Relaxed crystal structures

SrMg8Ga4 (I4/mmm), relaxed in r2SCAN:
{"group": "I4/mmm", "cell": {"a": 9.833, "c": 5.737}, "sites": [["Sr", "2a", 0, 0, 0], ["Mg", "8i", 0.3508, 0, 0], ["Mg", "8j", 0.2814, 0.5, 0], ["Ga", "8f", 0.25, 0.25, 0.25]]}

SrMg8Ga4 (I4/mmm), relaxed in BEEF-vdW:
{"group": "I4/mmm", "cell": {"a": 9.966, "c": 5.845}, "sites": [["Sr", "2a", 0, 0, 0], ["Mg", "8i", 0.3521, 0, 0], ["Mg", "8j", 0.2814, 0.5, 0], ["Ga", "8f", 0.25, 0.25, 0.25]]}
